Relaxed structures from a DFT study of a vacancy of Al next to interstitial H in Al2O3 (R-3c)

They can include metastable forms and reference structures, such as a clean host or a free molecule. Learned potentials proposed many of the starting structures, and made any amorphous part.

A periodic cell (Al75HO114, net moment 2 μB), relaxed in HSE06:
190
Lattice="4.7529 10.9763 -4.3267 7.1293 -9.6043 -4.3267 -11.8822 -1.372 -4.3267" pbc="T T T"
O -0.729 -1.48 -11.899
O 1.649 0.111 -11.899
O -0.922 1.37 -11.902
Al -0.002 0.002 -11.056
Al 0.023 -2.734 -10.573
Al -2.38 1.37 -10.576
Al 2.376 1.37 -10.57
O -1.636 -5.373 -9.708
O -3.809 -4.122 -9.736
O 0.922 -4.115 -9.734
O 3.093 -2.85 -9.744
O -1.631 -2.843 -9.72
O -4.027 -1.267 -9.73
O 0.73 -1.256 -9.733
O 5.475 -1.254 -9.731
O -1.459 -0.002 -9.734
O 3.295 0.003 -9.733
O -4.029 1.26 -9.732
O 0.721 1.258 -9.745
O 5.478 1.266 -9.736
O -1.654 2.851 -9.748
O 3.106 2.855 -9.74
O -3.838 4.11 -9.746
O 0.922 4.113 -9.744
O -1.652 5.374 -9.748
Al -4.754 -5.483 -8.892
Al 0.014 -5.486 -8.885
Al -2.381 -1.366 -8.884
Al 2.38 -1.372 -8.891
Al -4.757 2.747 -8.893
Al -0.006 2.743 -8.901
Al 4.75 2.745 -8.894
Al -2.378 6.852 -8.895
Al 7.078 -1.402 -8.807
Al -4.758 -8.234 -8.404
Al -2.369 -4.124 -8.387
Al 2.391 -4.117 -8.419
Al -4.757 0 -8.41
Al -0.001 -0.002 -8.412
Al 4.75 0.005 -8.41
Al 9.497 -0.002 -8.414
Al -2.38 4.117 -8.418
Al 2.363 4.112 -8.405
Al -4.747 8.233 -8.414
O -0.92 -9.606 -7.568
O -3.104 -8.342 -7.58
O -0.722 -6.752 -7.57
O -5.479 -6.75 -7.579
O -3.297 -5.494 -7.569
O 1.462 -5.49 -7.573
O -5.478 -4.228 -7.578
O -0.722 -4.227 -7.56
O 4.041 -4.226 -7.58
O -3.104 -2.634 -7.568
O 1.652 -2.637 -7.572
O -5.675 -1.366 -7.56
O -0.923 -1.373 -7.565
O 3.827 -1.365 -7.57
O 8.6 -1.373 -7.573
O -3.109 -0.112 -7.566
O 1.646 -0.118 -7.571
O 6.394 -0.077 -7.562
O -5.491 1.488 -7.571
O -0.733 1.472 -7.574
O 4.024 1.485 -7.571
O 8.779 1.486 -7.568
O -3.305 2.743 -7.573
O 1.46 2.712 -7.608
O 6.206 2.751 -7.566
O -5.491 4.004 -7.575
O -0.734 3.981 -7.604
O 4.023 4.003 -7.572
O 8.778 4.004 -7.579
O -7.851 5.612 -7.564
O -3.137 5.606 -7.622
O 1.655 5.608 -7.584
O -5.675 6.866 -7.574
O -0.912 6.856 -7.575
O -3.103 8.125 -7.574
O 6.407 -2.561 -7.527
Al 4.785 -2.739 -6.761
Al -7.132 -6.861 -6.734
Al -2.372 -6.865 -6.724
Al 2.383 -6.865 -6.735
Al -4.755 -2.745 -6.729
Al 0.007 -2.743 -6.73
Al 9.538 -2.665 -6.674
Al -7.123 1.365 -6.717
Al -2.376 1.376 -6.727
Al 2.374 1.365 -6.737
Al 7.129 1.378 -6.725
Al -4.75 5.487 -6.737
Al 4.775 5.469 -6.737
Al -2.374 9.601 -6.723
Al -0.047 5.429 -6.641
Al 2.386 -1.378 -6.25
Al 0.004 2.738 -6.267
Al -2.38 6.86 -6.26
Al 2.475 6.853 -6.313
Al 7.133 6.864 -6.25
Al 2.377 -9.617 -6.237
Al -4.756 -5.493 -6.249
Al 0.007 -5.49 -6.248
Al 4.722 -5.49 -6.239
Al -7.129 -1.375 -6.245
Al -2.377 -1.371 -6.242
Al 7.106 -1.384 -6.238
Al -9.48 2.724 -6.202
Al -4.75 2.749 -6.247
Al 4.749 2.737 -6.25
O 0.763 6.881 -5.561
O 0.767 4.197 -5.521
O -1.525 5.485 -5.528
O 3.105 -8.123 -5.407
O 0.923 -6.862 -5.408
O 5.681 -6.859 -5.408
O -1.643 -5.606 -5.416
O 3.095 -5.6 -5.405
O 7.864 -5.585 -5.431
O -8.781 -3.997 -5.417
O -4.027 -4.004 -5.417
O 0.73 -4.003 -5.408
O 5.487 -4.012 -5.416
O -6.21 -2.748 -5.41
O -1.463 -2.748 -5.397
O 3.301 -2.748 -5.411
O -8.777 -1.48 -5.406
O -4.022 -1.49 -5.397
O 0.727 -1.485 -5.408
O 5.472 -1.475 -5.377
O -6.399 0.11 -5.402
O -1.651 0.114 -5.404
O 3.103 0.111 -5.405
O -8.577 1.362 -5.401
O -3.834 1.374 -5.405
O 0.922 1.367 -5.411
O 5.671 1.376 -5.398
O -6.406 2.63 -5.412
O -1.645 2.636 -5.406
O 3.104 2.626 -5.411
O -4.029 4.23 -5.414
O 5.472 4.227 -5.406
O 3.293 5.489 -5.412
O 5.478 6.75 -5.41
O 3.124 8.343 -5.421
O 0.914 9.588 -5.389
Al 4.752 -8.232 -4.565
Al -2.387 -4.141 -4.59
Al 2.378 -4.11 -4.567
Al -9.503 -0.009 -4.554
Al -4.747 -0.003 -4.558
Al -0.002 0.003 -4.57
Al 4.748 0.005 -4.559
Al 2.297 4.101 -4.64
Al -2.331 4.183 -4.625
Al 4.758 8.243 -4.564
Al 2.376 -6.863 -4.089
Al -4.767 -2.755 -4.085
Al 0.004 -2.738 -4.094
Al 4.749 -2.738 -4.097
Al -7.122 1.367 -4.074
Al -2.378 1.391 -4.086
Al 2.374 1.375 -4.092
Al 4.746 5.501 -4.095
O -0.898 -4.125 -3.259
H -0.49 4.964 -3.308
O 1.654 -5.377 -3.247
O 3.832 -4.114 -3.25
O -3.114 -2.863 -3.222
O 1.648 -2.853 -3.246
O -5.478 -1.262 -3.241
O -0.732 -1.26 -3.245
O 4.022 -1.254 -3.239
O -3.295 0.002 -3.239
O 1.453 0.004 -3.243
O -5.476 1.259 -3.243
O -0.726 1.268 -3.242
O 4.021 1.271 -3.24
O -3.09 2.868 -3.237
O 1.646 2.87 -3.249
O -0.928 4.098 -3.225
O 3.799 4.151 -3.245
O 1.854 5.389 -3.232
Al -2.379 -1.363 -2.388
Al 2.377 -1.37 -2.404
Al 0.026 2.717 -2.383
Al -0.001 -0.006 -1.926
O 0.923 -1.367 -1.082
O -1.65 -0.112 -1.081
O 0.733 1.484 -1.08

A periodic cell (Al75HO114, charge -1, net moment 1 μB), relaxed in HSE06:
190
Lattice="4.7529 10.9763 -4.3267 7.1293 -9.6043 -4.3267 -11.8822 -1.372 -4.3267" pbc="T T T"
O -0.721 -1.483 -11.894
O 1.649 0.106 -11.898
O -0.919 1.372 -11.899
Al -0.001 -0.005 -11.058
Al 0.002 -2.747 -10.575
Al -2.375 1.372 -10.572
Al 2.357 1.388 -10.579
O -3.83 -4.118 -9.752
O 5.489 -1.253 -9.764
O -1.644 -5.378 -9.742
O 0.925 -4.118 -9.731
O -1.644 -2.857 -9.743
O 3.103 -2.852 -9.729
O -4.025 -1.257 -9.749
O 0.733 -1.263 -9.735
O -1.449 -0.005 -9.745
O 3.284 0.006 -9.726
O -4.026 1.265 -9.744
O 0.724 1.258 -9.735
O 5.474 1.266 -9.707
O -1.649 2.855 -9.732
O 3.105 2.854 -9.736
O -3.832 4.12 -9.731
O 0.918 4.097 -9.75
O -1.649 5.374 -9.734
Al -4.756 -5.478 -8.892
Al -0.007 -5.49 -8.888
Al -2.383 -1.38 -8.892
Al 2.369 -1.374 -8.881
Al 7.137 -1.38 -8.895
Al -4.746 2.741 -8.893
Al 0.002 2.748 -8.895
Al 4.745 2.753 -8.884
Al -2.321 6.924 -8.945
Al -4.755 -8.228 -8.417
Al -2.392 -4.108 -8.398
Al 2.371 -4.12 -8.411
Al -4.752 -0.02 -8.4
Al -0.003 -0.002 -8.416
Al 4.758 0.01 -8.391
Al 9.516 -0.004 -8.427
Al -2.373 4.136 -8.416
Al 2.377 4.14 -8.425
Al -4.744 8.227 -8.426
H -0.235 7.513 -7.702
O -0.936 -9.604 -7.567
O -3.108 -8.349 -7.575
O -5.488 -6.76 -7.578
O -0.724 -6.757 -7.572
O -3.289 -5.525 -7.624
O 1.456 -5.497 -7.572
O -5.481 -4.238 -7.59
O -0.727 -4.233 -7.572
O 4.022 -4.231 -7.574
O -3.095 -2.623 -7.591
O 1.648 -2.635 -7.57
O 6.394 -2.631 -7.578
O -5.689 -1.37 -7.588
O -0.907 -1.371 -7.577
O 3.835 -1.372 -7.579
O 8.584 -1.372 -7.577
O -3.077 -0.08 -7.623
O 1.649 -0.111 -7.573
O 6.403 -0.113 -7.574
O -5.475 1.485 -7.573
O -0.722 1.485 -7.574
O 4.022 1.486 -7.565
O 8.779 1.482 -7.578
O 1.458 2.745 -7.574
O 6.211 2.746 -7.571
O -3.294 2.756 -7.573
O -5.477 4.006 -7.569
O -0.727 3.999 -7.566
O 4.029 4 -7.57
O 8.781 4.007 -7.568
O -7.849 5.597 -7.565
O -3.081 5.619 -7.562
O 1.641 5.577 -7.559
O -0.901 6.811 -7.555
O -5.666 6.861 -7.569
O -3.092 8.124 -7.566
Al -7.127 -6.854 -6.726
Al -2.379 -6.851 -6.732
Al 2.373 -6.85 -6.717
Al -0.006 -2.746 -6.721
Al 4.75 -2.746 -6.722
Al 9.509 -2.743 -6.725
Al -7.126 1.367 -6.734
Al -2.377 1.373 -6.739
Al 2.375 1.375 -6.73
Al 7.133 1.374 -6.723
Al 0.036 5.436 -6.694
Al -4.746 5.489 -6.734
Al 4.754 5.489 -6.729
Al -2.455 9.604 -6.685
Al -4.753 -2.746 -6.535
Al -4.748 -5.488 -6.273
Al -7.133 -1.375 -6.272
Al -2.374 -1.374 -6.272
Al -0.002 2.726 -6.251
Al 2.39 6.879 -6.27
Al 2.4 -9.577 -6.203
Al -0.024 -5.483 -6.234
Al 4.752 -5.489 -6.248
Al 2.374 -1.372 -6.242
Al 7.13 -1.371 -6.245
Al -9.508 2.745 -6.246
Al -4.752 2.744 -6.25
Al 4.753 2.746 -6.245
Al -2.391 6.851 -6.242
Al 7.132 6.867 -6.245
O -3.996 -4.082 -5.516
O -6.295 -2.734 -5.497
O -3.979 -1.407 -5.524
O 3.108 -8.106 -5.399
O 0.922 -6.86 -5.408
O 5.668 -6.863 -5.41
O -1.662 -5.595 -5.402
O 3.104 -5.597 -5.405
O 7.848 -5.605 -5.419
O -8.78 -4.001 -5.406
O 0.733 -4.009 -5.412
O 5.478 -4.008 -5.419
O -1.449 -2.74 -5.409
O 3.297 -2.747 -5.418
O -8.794 -1.477 -5.417
O 0.732 -1.486 -5.408
O 5.477 -1.485 -5.423
O -6.403 0.117 -5.415
O -1.639 0.121 -5.419
O 3.105 0.118 -5.418
O -8.59 1.37 -5.407
O -3.829 1.381 -5.411
O 0.921 1.367 -5.409
O 5.672 1.375 -5.416
O -6.4 2.633 -5.405
O -1.649 2.635 -5.408
O 3.102 2.636 -5.408
O -4.024 4.231 -5.41
O 0.725 4.208 -5.395
O 5.484 4.227 -5.405
O -1.456 5.483 -5.404
O 3.299 5.488 -5.402
O 0.726 6.73 -5.397
O 5.49 6.746 -5.396
O 3.115 8.347 -5.377
O 0.905 9.602 -5.415
Al 4.762 -8.234 -4.559
Al 2.376 -4.108 -4.562
Al -2.51 -4.038 -4.559
Al -4.703 -0.078 -4.643
Al -9.517 -0.005 -4.573
Al -0.004 -0.01 -4.568
Al 4.761 -0.002 -4.565
Al -2.378 4.111 -4.565
Al 2.382 4.118 -4.563
Al 4.757 8.231 -4.563
Al 2.379 -6.854 -4.074
Al -0.026 -2.767 -4.083
Al 4.767 -2.733 -4.073
Al -7.133 1.36 -4.101
Al -2.384 1.362 -4.092
Al 2.374 1.37 -4.089
Al -0.001 5.489 -4.074
Al 4.755 5.489 -4.087
O 3.986 -1.252 -3.29
O 4.015 1.27 -3.25
O 1.656 -5.379 -3.239
O -0.892 -4.137 -3.232
O 3.831 -4.112 -3.245
O -3.048 -2.898 -3.191
O 1.642 -2.859 -3.246
O -0.728 -1.26 -3.246
O -5.585 -1.061 -3.222
O -3.309 -0.005 -3.246
O 1.447 0.003 -3.249
O -5.498 1.226 -3.238
O -0.735 1.261 -3.247
O -3.114 2.85 -3.244
O 1.648 2.853 -3.245
O -0.926 4.112 -3.245
O 3.835 4.114 -3.243
O 1.65 5.373 -3.242
Al -2.404 -1.413 -2.446
Al 2.37 -1.371 -2.413
Al -0.002 2.739 -2.405
Al -0.017 -0.011 -1.927
O 0.917 -1.374 -1.083
O -1.66 -0.112 -1.083
O 0.718 1.478 -1.084

A periodic cell (Al75HO114, charge -2), relaxed in HSE06:
190
Lattice="4.7529 10.9763 -4.3267 7.1293 -9.6043 -4.3267 -11.8822 -1.372 -4.3267" pbc="T T T"
O -0.72 -1.483 -11.891
O 1.649 0.106 -11.901
O -0.92 1.372 -11.9
Al 0.002 -0.001 -11.059
Al 0.003 -2.745 -10.575
Al -2.377 1.369 -10.577
Al 2.384 1.371 -10.582
O -3.831 -4.118 -9.752
O 0.916 4.097 -9.752
O -1.645 -5.375 -9.741
O 0.922 -4.117 -9.732
O -1.643 -2.855 -9.744
O 3.097 -2.856 -9.728
O -4.027 -1.258 -9.75
O 0.734 -1.262 -9.735
O 5.48 -1.27 -9.731
O -1.447 -0.004 -9.745
O 3.296 -0.003 -9.737
O -4.027 1.265 -9.742
O 0.732 1.258 -9.738
O 5.465 1.275 -9.693
O -1.649 2.853 -9.733
O 3.104 2.856 -9.735
O -3.831 4.117 -9.729
O -1.65 5.374 -9.73
Al -4.758 -5.479 -8.895
Al -0.006 -5.49 -8.883
Al -2.384 -1.38 -8.893
Al 2.377 -1.366 -8.889
Al 7.136 -1.369 -8.905
Al -4.747 2.738 -8.884
Al 0.005 2.746 -8.898
Al 4.748 2.752 -8.885
Al -2.321 6.929 -8.94
Al -4.757 -8.234 -8.419
Al -2.394 -4.109 -8.399
Al 2.369 -4.115 -8.409
Al -4.753 -0.021 -8.397
Al -0.003 0.001 -8.418
Al 4.755 0.009 -8.424
Al 9.511 -0.004 -8.43
Al -2.374 4.135 -8.413
Al 2.379 4.142 -8.428
Al -4.74 8.23 -8.422
O -0.938 -9.595 -7.571
O -3.111 -8.348 -7.577
O -5.49 -6.762 -7.578
O -0.726 -6.75 -7.57
O -3.29 -5.529 -7.627
O 1.452 -5.476 -7.566
O -5.481 -4.243 -7.596
O -0.732 -4.228 -7.572
O 4.022 -4.225 -7.576
O -3.094 -2.625 -7.597
O 1.645 -2.629 -7.571
O 6.398 -2.633 -7.572
O -5.693 -1.371 -7.593
O -0.907 -1.37 -7.579
O 3.829 -1.369 -7.575
O 8.586 -1.374 -7.572
O -3.075 -0.083 -7.629
O 1.647 -0.107 -7.574
O 6.4 -0.113 -7.571
O -5.478 1.482 -7.571
O -0.725 1.489 -7.576
O 4.019 1.484 -7.563
O 8.781 1.484 -7.57
O 1.457 2.748 -7.575
O 6.209 2.749 -7.562
O -3.294 2.752 -7.57
O -5.477 4.001 -7.567
O -0.725 4.009 -7.568
O 4.026 3.998 -7.565
O 8.78 4.006 -7.57
O -7.847 5.595 -7.562
O -3.086 5.612 -7.559
O 1.644 5.577 -7.561
O -5.665 6.859 -7.567
H -0.352 7.634 -7.64
O -3.095 8.119 -7.571
O -0.913 6.835 -7.544
Al -2.349 9.615 -6.759
Al -7.129 -6.857 -6.726
Al -2.378 -6.856 -6.734
Al 2.368 -6.854 -6.728
Al -0.008 -2.743 -6.719
Al 4.75 -2.743 -6.726
Al 9.51 -2.742 -6.725
Al -7.127 1.365 -6.719
Al -2.385 1.366 -6.729
Al 2.375 1.377 -6.732
Al 7.13 1.372 -6.727
Al -4.747 5.48 -6.731
Al 0.038 5.458 -6.701
Al 4.762 5.483 -6.728
Al -4.755 -2.748 -6.533
Al 2.346 -9.609 -6.274
Al -4.75 -5.491 -6.275
Al 4.749 -5.49 -6.252
Al -7.133 -1.373 -6.27
Al -2.379 -1.373 -6.272
Al 7.129 -1.371 -6.253
Al -0.005 2.733 -6.254
Al 2.403 6.883 -6.272
Al -0.024 -5.481 -6.231
Al 2.374 -1.371 -6.246
Al -9.508 2.744 -6.246
Al -4.749 2.72 -6.229
Al 4.752 2.743 -6.248
Al -2.397 6.862 -6.238
Al 7.134 6.865 -6.244
O -3.997 -4.088 -5.522
O -6.306 -2.749 -5.524
O -3.979 -1.417 -5.537
O 3.097 -8.119 -5.403
O 5.667 -6.864 -5.412
O 0.914 -6.844 -5.389
O -1.665 -5.592 -5.402
O 3.104 -5.596 -5.407
O 7.845 -5.605 -5.421
O -8.782 -4.003 -5.407
O 0.733 -4.004 -5.41
O 5.476 -4.01 -5.42
O -1.447 -2.74 -5.411
O 3.295 -2.749 -5.418
O -8.795 -1.477 -5.419
O 0.732 -1.482 -5.408
O 5.476 -1.486 -5.423
O -6.414 0.115 -5.41
O -1.634 0.118 -5.426
O 3.102 0.12 -5.418
O -8.591 1.377 -5.409
O -3.833 1.357 -5.403
O 0.92 1.371 -5.411
O 5.671 1.375 -5.414
O -6.405 2.639 -5.41
O -1.65 2.636 -5.413
O 3.101 2.637 -5.408
O -4.026 4.226 -5.406
O 0.727 4.213 -5.399
O 5.484 4.225 -5.403
O -1.457 5.485 -5.404
O 3.302 5.487 -5.399
O 0.731 6.734 -5.398
O 5.495 6.744 -5.391
O 3.125 8.343 -5.369
O 0.924 9.608 -5.395
Al 4.745 -8.24 -4.572
Al 2.375 -4.11 -4.562
Al -2.518 -4.033 -4.557
Al -9.506 0.003 -4.57
Al -0.009 -0.006 -4.566
Al 4.759 -0.002 -4.565
Al -2.377 4.11 -4.565
Al 2.381 4.119 -4.563
Al 4.761 8.231 -4.56
Al -4.758 -0.185 -4.549
Al 2.377 -6.863 -4.087
Al -0.028 -2.766 -4.079
Al 4.766 -2.733 -4.075
Al -7.098 1.361 -4.078
Al -2.41 1.354 -4.097
Al 2.373 1.371 -4.09
Al -0.001 5.494 -4.079
Al 4.756 5.487 -4.084
O 3.98 -1.252 -3.298
O -0.74 1.262 -3.252
O 4.012 1.271 -3.25
O 1.664 -5.381 -3.235
O -0.873 -4.147 -3.229
O 3.833 -4.112 -3.243
O -3.007 -2.904 -3.188
O 1.643 -2.859 -3.245
O -0.725 -1.258 -3.243
O -5.522 -1.16 -3.189
O -3.293 -0.006 -3.244
O 1.446 0.005 -3.249
O -5.485 1.311 -3.227
O -3.104 2.862 -3.244
O 1.645 2.855 -3.248
O -0.922 4.116 -3.247
O 3.834 4.113 -3.243
O 1.65 5.374 -3.243
Al -2.417 -1.41 -2.44
Al 2.37 -1.37 -2.411
Al -0.006 2.737 -2.408
Al -0.019 -0.01 -1.928
O 0.919 -1.374 -1.082
O -1.65 -0.11 -1.078
O 0.721 1.48 -1.086

A periodic cell (Al75HO114, net moment 2 μB), relaxed in DD-r2SCAN (32.2% exact exchange):
190
Lattice="4.7188 10.8976 -4.2966 7.0782 -9.5354 -4.2966 -11.797 -1.3622 -4.2966" pbc="T T T"
O -0.725 -1.47 -11.817
O 1.637 0.109 -11.818
O -0.914 1.36 -11.822
Al -0.002 0.002 -10.98
Al 0.024 -2.714 -10.501
Al -2.363 1.36 -10.506
Al 2.359 1.36 -10.499
O -3.783 -4.089 -9.666
O 0.914 -4.086 -9.668
O -1.617 -2.819 -9.65
O 3.071 -2.829 -9.677
O -3.999 -1.257 -9.661
O 0.725 -1.247 -9.667
O 5.437 -1.245 -9.663
O -1.449 -0.001 -9.668
O 3.27 0.003 -9.666
O 0.716 1.249 -9.679
O -3.999 1.252 -9.666
O 5.439 1.258 -9.669
O -1.642 2.83 -9.682
O 3.084 2.834 -9.674
O -3.811 4.08 -9.679
O 0.915 4.084 -9.677
O -1.639 5.336 -9.681
O -1.626 -5.332 -9.648
Al -4.719 -5.443 -8.831
Al 0.012 -5.446 -8.825
Al -2.364 -1.353 -8.821
Al 2.362 -1.363 -8.829
Al -4.723 2.727 -8.83
Al -0.006 2.722 -8.84
Al 4.715 2.726 -8.833
Al -2.359 6.803 -8.831
Al 7.021 -1.382 -8.734
Al 2.373 -4.088 -8.362
Al -4.723 0 -8.353
Al 0 -0.002 -8.356
Al 4.713 0.007 -8.354
Al 9.428 0 -8.36
Al -2.364 4.087 -8.362
Al -4.713 8.172 -8.357
Al -4.723 -8.175 -8.349
Al -2.353 -4.093 -8.327
Al 2.346 4.084 -8.348
O 1.45 2.692 -7.556
O -0.731 3.95 -7.553
O -3.113 5.565 -7.568
O -0.913 -9.537 -7.517
O -3.082 -8.281 -7.529
O -5.439 -6.702 -7.529
O -0.718 -6.703 -7.52
O -3.272 -5.454 -7.518
O 1.451 -5.451 -7.521
O -5.439 -4.197 -7.526
O -0.717 -4.196 -7.51
O 4.011 -4.195 -7.527
O -3.082 -2.615 -7.515
O 1.64 -2.619 -7.52
O 6.36 -2.543 -7.473
O -5.634 -1.356 -7.508
O -0.915 -1.362 -7.513
O 3.799 -1.355 -7.518
O 8.536 -1.355 -7.517
O -3.087 -0.11 -7.514
O 1.634 -0.117 -7.52
O 6.345 -0.073 -7.508
O -5.45 1.476 -7.52
O -0.728 1.46 -7.522
O 3.994 1.475 -7.52
O 8.715 1.476 -7.518
O -3.28 2.724 -7.522
O 6.162 2.731 -7.515
O -5.453 3.975 -7.523
O 3.992 3.975 -7.519
O 8.715 3.976 -7.528
O -7.802 5.568 -7.511
O 1.641 5.567 -7.528
O -5.635 6.814 -7.522
O -0.9 6.807 -7.517
O -3.08 8.067 -7.521
Al -7.08 -6.812 -6.688
Al -2.355 -6.816 -6.678
Al 2.365 -6.816 -6.689
Al -4.722 -2.725 -6.681
Al 0.007 -2.723 -6.684
Al 4.751 -2.719 -6.714
Al -7.074 1.36 -6.678
Al -2.36 1.366 -6.68
Al 2.356 1.354 -6.692
Al 7.078 1.369 -6.677
Al -4.715 5.447 -6.69
Al 4.743 5.429 -6.688
Al -2.356 9.533 -6.677
Al 9.467 -2.631 -6.619
Al -0.05 5.38 -6.597
Al 2.46 6.806 -6.277
Al 2.36 -9.548 -6.196
Al -4.721 -5.453 -6.207
Al 0.007 -5.45 -6.206
Al 4.688 -5.449 -6.198
Al -7.078 -1.364 -6.202
Al -2.359 -1.361 -6.2
Al 2.369 -1.369 -6.208
Al 7.051 -1.373 -6.191
Al -9.404 2.703 -6.166
Al -4.717 2.728 -6.205
Al 0.003 2.715 -6.225
Al 4.716 2.717 -6.209
Al -2.361 6.811 -6.215
Al 7.081 6.815 -6.207
O 0.76 4.162 -5.483
O -1.515 5.443 -5.488
O 0.757 6.826 -5.503
O 3.083 -8.066 -5.371
O 0.915 -6.812 -5.371
O 5.64 -6.808 -5.373
O -1.632 -5.564 -5.378
O 3.073 -5.56 -5.368
O 7.811 -5.54 -5.4
O -8.717 -3.97 -5.378
O -3.997 -3.976 -5.38
O 0.726 -3.976 -5.372
O 5.448 -3.984 -5.378
O -6.165 -2.728 -5.371
O -1.45 -2.729 -5.364
O 3.277 -2.729 -5.373
O -8.714 -1.47 -5.369
O -3.993 -1.478 -5.362
O 0.724 -1.474 -5.371
O -6.353 0.109 -5.367
O -1.639 0.112 -5.367
O 3.081 0.108 -5.368
O -8.517 1.351 -5.364
O -3.807 1.364 -5.368
O 0.915 1.355 -5.375
O 5.63 1.367 -5.361
O -6.36 2.613 -5.375
O -1.633 2.616 -5.37
O 3.083 2.604 -5.376
O -4 4.198 -5.376
O 5.432 4.195 -5.368
O 3.263 5.449 -5.371
O 5.438 6.699 -5.372
O 3.1 8.281 -5.384
O 0.905 9.516 -5.354
O 5.432 -1.463 -5.339
Al -2.37 -4.106 -4.557
Al 2.282 4.062 -4.614
Al -2.314 4.151 -4.591
Al 4.719 -8.172 -4.535
Al 2.362 -4.082 -4.534
Al -9.435 -0.01 -4.523
Al -4.714 -0.003 -4.528
Al -0.002 0.002 -4.539
Al 4.713 0.005 -4.526
Al 4.723 8.181 -4.532
Al 2.359 -6.814 -4.062
Al -4.727 -2.736 -4.056
Al 0.006 -2.719 -4.067
Al 4.715 -2.718 -4.069
Al -7.071 1.357 -4.051
Al -2.361 1.38 -4.059
Al 2.357 1.363 -4.065
Al 4.708 5.455 -4.062
H -0.494 4.937 -3.293
O 1.643 -5.34 -3.224
O -0.888 -4.098 -3.237
O 3.806 -4.085 -3.227
O -3.085 -2.844 -3.205
O 1.636 -2.833 -3.223
O -5.439 -1.254 -3.22
O -0.725 -1.252 -3.224
O 3.992 -1.247 -3.216
O -3.271 0.001 -3.217
O 1.443 0.004 -3.221
O -5.437 1.25 -3.222
O -0.721 1.26 -3.22
O 3.99 1.261 -3.219
O -3.067 2.846 -3.215
O 1.633 2.854 -3.231
O -0.92 4.073 -3.205
O 3.769 4.115 -3.219
O 1.814 5.375 -3.223
Al -2.363 -1.357 -2.377
Al 2.36 -1.36 -2.386
Al 0.025 2.701 -2.37
Al -0.001 -0.006 -1.914
O 0.915 -1.358 -1.075
O -1.639 -0.111 -1.075
O 0.728 1.475 -1.075
